Relaxed structures from a DFT study of the reaction O-WCl4* + SiH4 → O-WHCl3* + SiH3Cl (ligand swap with a co-reactant; following O-H* + WCl5 → O-WCl4* + HCl; the grafted W is bonded to one O and one OH of the surface) on α-cristobalite SiO2(101) with 4.9 single silanols per nm²

They can include metastable forms and reference structures, such as a clean host or a free molecule. Learned potentials proposed many of the starting structures, and made any amorphous part.

A slab (Cl4H19O64Si33W, net moment 1 μB), relaxed in r2SCAN+rVV10 with the first 40 atoms held:
121
Lattice="12.8567 0 0 -2.0524 12.6918 0 0 0 27.5" pbc="T T F"
H 7.08 2.814 6
H 3.353 5.987 6
H -0.375 9.16 6
H 8.755 12.333 6
H 1.73 0.184 6.474
H 10.859 3.357 6.474
H 7.132 6.53 6.474
H 3.405 9.703 6.474
O 5.86 1.102 7.332
O 2.133 4.275 7.332
O 11.262 7.448 7.332
O 7.535 10.621 7.332
Si 6.589 2.542 7.355
Si 2.862 5.715 7.355
Si -0.866 8.888 7.355
Si 8.264 12.061 7.355
Si 2.254 0.295 7.843
O 9.267 0.518 7.773
Si 11.383 3.467 7.843
O 5.539 3.691 7.773
Si 7.656 6.64 7.843
O 1.812 6.864 7.773
Si 3.929 9.813 7.843
O 10.941 10.037 7.773
O 0 2.816 7.898
O 9.129 5.989 7.898
O 5.402 9.162 7.898
O 1.675 12.335 7.898
Si 5.232 0.017 8.345
O 2.383 1.84 8.29
Si 1.505 3.19 8.345
O 11.512 5.013 8.29
Si 10.634 6.363 8.345
O 7.785 8.186 8.29
Si 6.907 9.536 8.345
O 4.058 11.358 8.29
O 7.806 2.577 8.414
O 4.078 5.75 8.414
O 0.351 8.923 8.414
O 9.481 12.096 8.414
Si 1.653 8.063 8.847
Si 9.103 1.715 8.861
O 10.405 2.672 8.865
Si 5.378 4.893 8.857
O 6.681 5.847 8.863
O 2.949 9.028 8.862
Si 10.784 11.238 8.855
O -0.776 12.198 8.861
O 5.216 0.682 9.819
O 1.49 3.85 9.812
O 10.616 6.993 9.833
O 6.968 10.214 9.798
O 1.489 7.457 10.333
O 8.905 1.13 10.36
O 5.184 4.35 10.369
O 10.645 10.654 10.359
O 5.472 8.538 11.146
Si 0.793 3.662 11.25
Si 6.253 9.954 11.206
Si 4.534 0.514 11.267
O -0.014 2.257 11.266
O 9.186 5.369 11.33
Si 9.956 6.794 11.292
O 1.621 11.831 11.269
O 5.201 11.149 11.487
O 3.585 1.76 11.627
O -0.2 4.896 11.568
O 8.95 8.021 11.615
Si 9.345 1.332 11.912
Si 5.642 4.591 11.908
Si 1.945 7.747 11.861
Si 11.062 10.93 11.903
O 2.039 9.345 12.088
O 10.827 0.762 12.184
O 7.093 3.955 12.177
O 3.423 7.186 12.171
O -1.692 12.508 12.202
O 9.423 2.897 12.281
O 5.788 6.162 12.26
Si 4.98 7.55 12.344
O -0.331 10.346 12.277
O 5.719 0.435 12.368
Si 12.372 1.18 12.393
O 1.963 3.715 12.358
Si 8.645 4.304 12.439
O 11.132 6.865 12.403
O 7.382 10.006 12.358
Si 1.233 10.701 12.352
Si -0.396 6.007 12.737
Si 8.712 9.165 12.743
Si 4.956 12.223 12.666
O 8.297 0.486 12.84
Si 3.282 2.881 12.77
O 0.881 6.997 12.813
O 9.983 10.161 12.832
O 4.558 3.87 12.868
O 5.29 8.341 13.741
O 1.732 11.293 13.812
O -0.228 1.814 13.864
O 8.858 4.92 13.922
H 4.927 10.362 13.975
O 4.547 11.265 13.984
H 6.176 8.223 14.118
H 0.689 1.811 14.177
O 2.835 2.215 14.174
O -0.718 5.3 14.165
O 8.316 8.519 14.178
H 9.762 4.959 14.257
H -0.216 4.522 14.422
H 8.943 7.957 14.65
H 3.494 1.743 14.714
H -0.685 8.665 14.663
Cl 2.523 8.866 15.261
W 2.709 11.185 15.393
Cl 5.171 0.812 15.55
H 10.395 7.388 15.667
Si 11.48 8.38 15.939
H 10.847 9.611 16.464
Cl 0.969 11.305 16.822
H -0.456 7.79 16.932
Cl 4.385 10.867 16.914

A slab (Cl4H19O64Si33W, net moment 1 μB), relaxed in r2SCAN+rVV10 with the first 40 atoms held:
121
Lattice="12.8567 0 0 -2.0524 12.6918 0 0 0 27.5" pbc="T T F"
H 7.08 2.814 6
H 3.353 5.987 6
H -0.375 9.16 6
H 8.755 12.333 6
H 1.73 0.184 6.474
H 10.859 3.357 6.474
H 7.132 6.53 6.474
H 3.405 9.703 6.474
O 5.86 1.102 7.332
O 2.133 4.275 7.332
O 11.262 7.448 7.332
O 7.535 10.621 7.332
Si 6.589 2.542 7.355
Si 2.862 5.715 7.355
Si -0.866 8.888 7.355
Si 8.264 12.061 7.355
Si 2.254 0.295 7.843
O 9.267 0.518 7.773
Si 11.383 3.467 7.843
O 5.539 3.691 7.773
Si 7.656 6.64 7.843
O 1.812 6.864 7.773
Si 3.929 9.813 7.843
O 10.941 10.037 7.773
O 0 2.816 7.898
O 9.129 5.989 7.898
O 5.402 9.162 7.898
O 1.675 12.335 7.898
Si 5.232 0.017 8.345
O 2.383 1.84 8.29
Si 1.505 3.19 8.345
O 11.512 5.013 8.29
Si 10.634 6.363 8.345
O 7.785 8.186 8.29
Si 6.907 9.536 8.345
O 4.058 11.358 8.29
O 7.806 2.577 8.414
O 4.078 5.75 8.414
O 0.351 8.923 8.414
O 9.481 12.096 8.414
Si 1.652 8.063 8.848
Si 9.103 1.715 8.862
O 10.406 2.671 8.865
Si 5.379 4.894 8.857
O 6.682 5.848 8.862
O 2.949 9.026 8.862
Si 10.784 11.237 8.855
O -0.777 12.199 8.861
O 5.214 0.683 9.817
O 1.475 3.844 9.816
O 10.631 7.001 9.826
O 6.97 10.207 9.802
O 1.485 7.463 10.337
O 8.896 1.139 10.363
O 5.192 4.356 10.371
O 10.647 10.644 10.356
O 5.463 8.542 11.153
Si 6.254 9.953 11.211
Si 4.529 0.514 11.263
O -0.012 2.262 11.301
Si 0.79 3.668 11.264
O 9.196 5.356 11.291
Si 9.957 6.787 11.273
O 1.609 11.835 11.265
O 5.209 11.154 11.487
O 3.584 1.763 11.622
O -0.196 4.907 11.587
O 8.935 8.003 11.583
Si 9.34 1.332 11.915
Si 5.648 4.6 11.91
Si 1.937 7.758 11.866
Si 11.054 10.917 11.904
O 2.039 9.356 12.091
O 10.818 0.753 12.174
O 7.105 3.978 12.186
O 3.411 7.189 12.178
O -1.705 12.496 12.197
O 9.424 2.896 12.295
O 5.781 6.171 12.269
O -0.336 10.342 12.287
O 5.714 0.434 12.362
Si 12.362 1.167 12.408
O 1.975 3.726 12.357
Si 8.662 4.312 12.424
O 11.115 6.865 12.398
Si 4.967 7.556 12.351
O 7.381 9.993 12.368
Si 1.226 10.71 12.356
Si -0.405 6.024 12.75
Si 8.708 9.134 12.727
Si 4.952 12.224 12.666
O 8.29 0.492 12.845
Si 3.29 2.886 12.765
O 0.869 7.019 12.822
O 9.973 10.135 12.821
O 4.573 3.865 12.867
O 5.269 8.347 13.751
O 1.725 11.318 13.808
O -0.272 1.763 13.895
O 8.915 4.975 13.887
H 4.906 10.356 13.97
O 4.537 11.265 13.98
H 6.165 8.247 14.111
O 8.33 8.431 14.145
H 0.639 1.829 14.212
O 2.852 2.225 14.175
H 9.816 4.918 14.232
O -0.755 5.346 14.181
H 8.795 7.629 14.404
H -0.11 4.786 14.629
H 3.517 1.752 14.707
H 2.849 5.353 14.809
Cl 2.469 8.898 15.279
W 2.7 11.218 15.393
Cl 5.206 0.841 15.526
H 1.098 4.064 15.856
Si 2.37 4.804 16.099
H 3.355 3.863 16.674
Cl 0.98 11.394 16.833
Cl 4.379 10.878 16.907
H 2.09 5.908 17.043

A slab (Cl4H19O64Si33W, net moment 1 μB), relaxed in r2SCAN+rVV10 with the first 40 atoms held:
121
Lattice="12.8567 0 0 -2.0524 12.6918 0 0 0 27.5" pbc="T T F"
H 7.08 2.814 6
H 3.353 5.987 6
H -0.375 9.16 6
H 8.755 12.333 6
H 1.73 0.184 6.474
H 10.859 3.357 6.474
H 7.132 6.53 6.474
H 3.405 9.703 6.474
O 5.86 1.102 7.332
O 2.133 4.275 7.332
O 11.262 7.448 7.332
O 7.535 10.621 7.332
Si 6.589 2.542 7.355
Si 2.862 5.715 7.355
Si -0.866 8.888 7.355
Si 8.264 12.061 7.355
Si 2.254 0.295 7.843
O 9.267 0.518 7.773
Si 11.383 3.467 7.843
O 5.539 3.691 7.773
Si 7.656 6.64 7.843
O 1.812 6.864 7.773
Si 3.929 9.813 7.843
O 10.941 10.037 7.773
O 0 2.816 7.898
O 9.129 5.989 7.898
O 5.402 9.162 7.898
O 1.675 12.335 7.898
Si 5.232 0.017 8.345
O 2.383 1.84 8.29
Si 1.505 3.19 8.345
O 11.512 5.013 8.29
Si 10.634 6.363 8.345
O 7.785 8.186 8.29
Si 6.907 9.536 8.345
O 4.058 11.358 8.29
O 7.806 2.577 8.414
O 4.078 5.75 8.414
O 0.351 8.923 8.414
O 9.481 12.096 8.414
Si 1.655 8.063 8.846
Si 9.102 1.716 8.862
O 10.406 2.672 8.867
Si 5.373 4.893 8.853
O 6.683 5.841 8.865
O 2.95 9.029 8.862
Si 10.784 11.239 8.858
O -0.775 12.198 8.861
O 5.228 0.681 9.818
O 1.492 3.857 9.807
O 10.626 6.961 9.847
O 6.983 10.207 9.801
O 1.5 7.456 10.33
O 8.897 1.151 10.369
O 5.129 4.347 10.353
O 10.65 10.67 10.369
O 5.539 8.48 11.141
O 0.027 2.225 11.249
Si 6.29 9.912 11.214
Si 4.559 0.488 11.268
Si 0.816 3.643 11.251
Si 10.007 6.76 11.327
O 1.653 11.802 11.256
O 9.213 5.345 11.383
O 5.217 11.086 11.506
O 3.604 1.719 11.648
O -0.191 4.854 11.599
O 9.001 7.989 11.645
Si 9.35 1.311 11.921
Si 5.636 4.544 11.878
Si 1.977 7.734 11.854
Si 11.082 10.924 11.914
O 7.088 3.867 12.035
O 3.458 7.166 12.14
O 2.076 9.33 12.096
O 10.842 0.754 12.15
O -1.678 12.498 12.248
O 2.001 3.693 12.34
O 5.815 6.104 12.27
Si 5.018 7.502 12.335
O -0.306 10.336 12.265
Si 1.259 10.682 12.348
O 5.751 0.397 12.36
Si 12.383 1.174 12.385
O 9.404 2.86 12.372
Si 8.604 4.265 12.423
O 11.185 6.819 12.429
O 7.42 9.972 12.363
Si 4.977 12.175 12.669
O 8.324 0.431 12.842
Si 3.298 2.849 12.781
Si -0.332 5.97 12.778
O 0.919 6.995 12.809
Si 8.751 9.138 12.762
O 10.014 10.144 12.844
O 4.59 3.821 12.877
O 5.317 8.294 13.735
O -0.27 1.857 13.846
O 1.754 11.284 13.807
O 8.739 4.959 13.884
H 4.931 10.323 13.985
O 4.564 11.232 13.997
H 6.206 8.19 14.109
H 0.638 1.889 14.184
O 2.833 2.198 14.184
O -0.44 5.286 14.235
O 8.358 8.497 14.2
H -0.602 4.34 14.29
H 8.982 7.911 14.646
H 3.483 1.722 14.729
H 8.576 4.426 14.665
H -0.644 8.583 14.673
Cl 2.552 8.866 15.278
W 2.726 11.181 15.392
Cl 5.201 0.814 15.524
H 10.432 7.32 15.689
Si -1.328 8.297 15.953
H 10.916 9.537 16.484
Cl 0.981 11.32 16.813
H -0.401 7.704 16.939
Cl 4.393 10.888 16.932

A slab (Cl4H19O64Si33W, net moment 1 μB), relaxed in r2SCAN+rVV10 with the first 40 atoms held:
121
Lattice="12.8567 0 0 -2.0524 12.6918 0 0 0 27.5" pbc="T T F"
H 7.08 2.814 6
H 3.353 5.987 6
H -0.375 9.16 6
H 8.755 12.333 6
H 1.73 0.184 6.474
H 10.859 3.357 6.474
H 7.132 6.53 6.474
H 3.405 9.703 6.474
O 5.86 1.102 7.332
O 2.133 4.275 7.332
O 11.262 7.448 7.332
O 7.535 10.621 7.332
Si 6.589 2.542 7.355
Si 2.862 5.715 7.355
Si -0.866 8.888 7.355
Si 8.264 12.061 7.355
Si 2.254 0.294 7.843
O 9.266 0.518 7.774
Si 11.383 3.467 7.843
O 5.539 3.691 7.774
Si 7.656 6.64 7.843
O 1.812 6.864 7.774
Si 3.929 9.813 7.843
O 10.942 10.037 7.774
O 0 2.816 7.898
O 9.129 5.989 7.898
O 5.402 9.162 7.898
O 1.675 12.335 7.898
Si 5.232 0.017 8.345
O 2.383 1.84 8.29
Si 1.505 3.19 8.345
O 11.512 5.013 8.29
Si 10.634 6.363 8.345
O 7.785 8.186 8.29
Si 6.907 9.536 8.345
O 4.058 11.358 8.29
O 7.806 2.577 8.414
O 4.078 5.75 8.414
O 0.351 8.923 8.414
O 9.48 12.096 8.414
Si 1.653 8.064 8.847
Si 9.103 1.715 8.862
O 10.405 2.672 8.865
Si 5.378 4.894 8.858
O 6.681 5.847 8.863
O 2.949 9.027 8.862
Si 10.783 11.238 8.855
O -0.776 12.199 8.861
O 5.216 0.682 9.819
O 1.49 3.848 9.813
O 10.615 6.994 9.832
O 6.97 10.212 9.799
O 1.488 7.459 10.334
O 8.904 1.132 10.362
O 5.183 4.352 10.369
O 10.646 10.651 10.358
O 5.471 8.539 11.147
Si 6.254 9.954 11.207
Si 4.533 0.515 11.266
O -0.017 2.259 11.27
Si 0.793 3.662 11.251
O 9.186 5.367 11.326
Si 9.955 6.793 11.29
O 1.618 11.833 11.269
O 5.203 11.151 11.484
O 3.586 1.762 11.626
O -0.197 4.899 11.568
O 8.948 8.019 11.616
Si 9.344 1.332 11.914
Si 5.641 4.593 11.909
Si 1.945 7.75 11.861
Si 11.061 10.928 11.903
O 2.04 9.348 12.088
O 10.826 0.761 12.184
O 7.093 3.956 12.175
O 3.422 7.187 12.171
O -1.692 12.508 12.196
O 9.422 2.896 12.284
O 5.788 6.164 12.262
Si 4.978 7.551 12.345
O -0.332 10.345 12.281
O 5.718 0.434 12.367
Si 12.371 1.178 12.394
O 1.962 3.714 12.361
Si 8.644 4.304 12.438
O 11.13 6.863 12.401
O 7.381 10.004 12.361
Si 1.231 10.703 12.354
Si -0.395 6.011 12.735
Si 8.712 9.163 12.744
Si 4.955 12.222 12.665
O 8.296 0.486 12.841
Si 3.283 2.881 12.771
O 0.881 7.002 12.814
O 9.98 10.162 12.829
O 4.557 3.872 12.869
O 5.285 8.342 13.743
O 1.729 11.298 13.812
O -0.23 1.805 13.868
O 8.856 4.925 13.919
H 4.925 10.358 13.971
O 4.544 11.261 13.98
H 6.171 8.226 14.12
H 0.687 1.804 14.181
O 2.841 2.214 14.176
O -0.72 5.311 14.166
O 8.32 8.514 14.18
H 9.758 4.957 14.26
H -0.186 4.565 14.454
H 8.933 7.919 14.629
H 3.503 1.745 14.714
H -0.801 8.592 14.697
Cl 2.5 8.866 15.262
W 2.706 11.186 15.393
Cl 5.183 0.81 15.546
H 10.325 7.264 15.716
Si 11.497 8.147 15.993
H -0.37 7.372 16.768
H 11.013 9.313 16.766
Cl 0.975 11.317 16.83
Cl 4.387 10.854 16.906

A slab (Cl4H15O64Si32W, net moment 1 μB), relaxed in r2SCAN+rVV10 with the first 40 atoms held:
116
Lattice="12.8567 0 0 -2.0524 12.6918 0 0 0 27.5" pbc="T T F"
H 7.08 2.814 6
H 3.353 5.987 6
H -0.375 9.16 6
H 8.755 12.333 6
H 1.73 0.184 6.474
H 10.859 3.357 6.474
H 7.132 6.53 6.474
H 3.405 9.703 6.474
O 5.86 1.102 7.332
O 2.133 4.275 7.332
O 11.262 7.448 7.332
O 7.535 10.621 7.332
Si 6.589 2.542 7.355
Si 2.862 5.715 7.355
Si -0.866 8.888 7.355
Si 8.264 12.061 7.355
Si 2.254 0.294 7.843
O 9.266 0.518 7.774
Si 11.383 3.467 7.843
O 5.539 3.691 7.774
Si 7.656 6.64 7.843
O 1.812 6.864 7.774
Si 3.929 9.813 7.843
O 10.942 10.037 7.774
O 0 2.816 7.898
O 9.129 5.989 7.898
O 5.402 9.162 7.898
O 1.675 12.335 7.898
Si 5.232 0.017 8.345
O 2.383 1.84 8.29
Si 1.505 3.19 8.345
O 11.512 5.013 8.29
Si 10.634 6.363 8.345
O 7.785 8.186 8.29
Si 6.907 9.536 8.345
O 4.058 11.358 8.29
O 7.806 2.577 8.414
O 4.078 5.75 8.414
O 0.351 8.923 8.414
O 9.48 12.096 8.414
Si 9.106 1.72 8.847
Si 5.38 4.892 8.85
Si 10.772 11.238 8.846
O 10.409 2.674 8.863
O 6.679 5.85 8.862
Si 1.651 8.063 8.852
O 2.948 9.025 8.866
O -0.771 12.182 8.869
O 5.252 0.614 9.85
O 1.547 3.812 9.833
O 10.685 7.019 9.816
O 6.913 10.186 9.823
O 8.907 1.146 10.338
O 5.211 4.3 10.341
O 10.504 10.669 10.333
O 1.471 7.48 10.35
O 9.276 5.31 11.199
Si 4.645 0.413 11.328
O 0.153 2.114 11.262
Si 0.919 3.54 11.292
Si 10.036 6.736 11.26
O 5.488 8.527 11.254
Si 6.282 9.937 11.286
O 1.756 11.704 11.346
O -0.113 4.734 11.636
O 8.997 7.916 11.615
O 3.648 1.63 11.673
O 5.28 11.139 11.677
Si 9.451 1.346 11.849
Si 11.032 10.818 11.85
Si 5.742 4.532 11.855
Si 1.972 7.646 11.882
O -0.35 10.144 11.922
O 10.915 0.687 12.007
O 7.21 3.903 12.077
O 3.45 7.058 12.102
O 9.61 2.909 12.23
O 5.864 6.102 12.196
Si 8.757 4.274 12.339
O 2.055 9.226 12.266
Si 1.155 10.546 12.268
O -1.636 12.361 12.29
Si 12.444 1.062 12.362
O 2.086 3.576 12.41
O 11.203 6.749 12.38
Si 4.995 7.452 12.368
O 7.473 9.926 12.378
O 5.799 0.381 12.452
O 8.407 0.615 12.828
Si 3.437 2.78 12.803
O 4.705 3.781 12.839
Si -0.348 5.875 12.761
O 0.932 6.866 12.84
Si 8.761 9.037 12.762
O 10.05 10.018 12.847
Si 5.115 12.274 12.83
O -0.253 1.763 13.817
O 8.959 4.969 13.8
O 1.157 11.135 13.833
O 5.163 8.069 13.854
H 9.849 4.906 14.172
O -0.71 5.186 14.189
H 6.058 8.195 14.192
O 8.408 8.32 14.176
O 3.184 2.137 14.266
H 8.722 7.418 14.309
O 5.056 11.683 14.322
H -0.281 4.35 14.402
H 0.286 1.303 14.474
H 4.487 10.945 14.571
H 3.933 1.964 14.84
W 1.044 10.962 15.617
Cl 2.939 9.618 15.713
Cl -0.919 12.213 15.792
Cl -0.086 9.256 16.552
Cl 2.106 12.507 16.871

A slab (Cl3H16O64Si32W, net moment 1 μB), relaxed in r2SCAN+rVV10 with the first 40 atoms held:
116
Lattice="12.8567 0 0 -2.0524 12.6918 0 0 0 27.5" pbc="T T F"
H 7.08 2.814 6
H 3.353 5.987 6
H -0.375 9.16 6
H 8.755 12.333 6
H 1.73 0.184 6.474
H 10.859 3.357 6.474
H 7.132 6.53 6.474
H 3.405 9.703 6.474
O 5.86 1.102 7.332
O 2.133 4.275 7.332
O 11.262 7.448 7.332
O 7.535 10.621 7.332
Si 6.589 2.542 7.355
Si 2.862 5.715 7.355
Si -0.866 8.888 7.355
Si 8.264 12.061 7.355
Si 2.254 0.294 7.843
O 9.266 0.518 7.774
Si 11.383 3.467 7.843
O 5.539 3.691 7.774
Si 7.656 6.64 7.843
O 1.812 6.864 7.774
Si 3.929 9.813 7.843
O 10.942 10.037 7.774
O 0 2.816 7.898
O 9.129 5.989 7.898
O 5.402 9.162 7.898
O 1.675 12.335 7.898
Si 5.232 0.017 8.345
O 2.383 1.84 8.29
Si 1.505 3.19 8.345
O 11.512 5.013 8.29
Si 10.634 6.363 8.345
O 7.785 8.186 8.29
Si 6.907 9.536 8.345
O 4.058 11.358 8.29
O 7.806 2.577 8.414
O 4.078 5.75 8.414
O 0.351 8.923 8.414
O 9.48 12.096 8.414
Si 9.107 1.721 8.847
Si 10.772 11.238 8.847
O 10.409 2.675 8.862
Si 5.38 4.893 8.851
O 6.68 5.85 8.862
Si 1.65 8.063 8.852
O 2.949 9.025 8.866
O -0.77 12.181 8.869
O 1.542 3.812 9.831
O 10.687 7.02 9.815
O 6.918 10.181 9.824
O 5.253 0.609 9.853
O 8.915 1.148 10.339
O 5.21 4.309 10.347
O 1.462 7.483 10.35
O 10.5 10.673 10.335
O 9.28 5.303 11.191
Si 4.646 0.4 11.332
O 0.171 2.098 11.272
Si 0.921 3.533 11.292
Si 10.036 6.731 11.257
O 5.493 8.518 11.254
Si 6.287 9.929 11.286
O 1.758 11.691 11.346
O -0.122 4.718 11.64
O 8.994 7.906 11.613
O 3.652 1.619 11.681
O 5.285 11.132 11.67
Si 11.033 10.809 11.85
Si 9.456 1.347 11.852
Si 5.74 4.533 11.863
Si 1.966 7.64 11.88
O -0.349 10.136 11.908
O 10.921 0.692 12.018
O 7.211 3.906 12.075
O 3.446 7.051 12.087
O 9.609 2.909 12.237
O 5.858 6.1 12.221
Si 8.757 4.275 12.337
O 2.052 9.217 12.281
Si 1.153 10.538 12.274
O -1.636 12.348 12.308
Si 12.452 1.053 12.375
O 2.097 3.583 12.398
O 11.203 6.743 12.377
Si 4.986 7.451 12.369
O 7.475 9.918 12.38
O 5.798 0.361 12.46
O 8.407 0.613 12.823
Si 3.437 2.776 12.804
O 4.711 3.77 12.845
Si -0.352 5.864 12.76
O 0.932 6.85 12.836
Si 8.762 9.025 12.762
O 10.052 10.004 12.845
Si 5.123 12.264 12.827
O -0.248 1.747 13.834
O 8.958 4.981 13.793
O 1.13 11.119 13.836
O 5.125 8.087 13.852
H 9.847 4.916 14.17
O -0.718 5.182 14.191
H 6.014 8.204 14.208
O 8.415 8.305 14.175
O 3.149 2.138 14.259
H 8.706 7.393 14.293
O 5.085 11.663 14.315
H -0.289 4.348 14.411
H 0.357 1.339 14.466
H 4.547 10.905 14.568
H 3.857 1.959 14.884
W 1.27 11.325 15.611
Cl 2.961 9.817 16.006
Cl -0.664 12.498 16.072
H 0.431 10.172 16.493
Cl 4.562 0.27 16.605
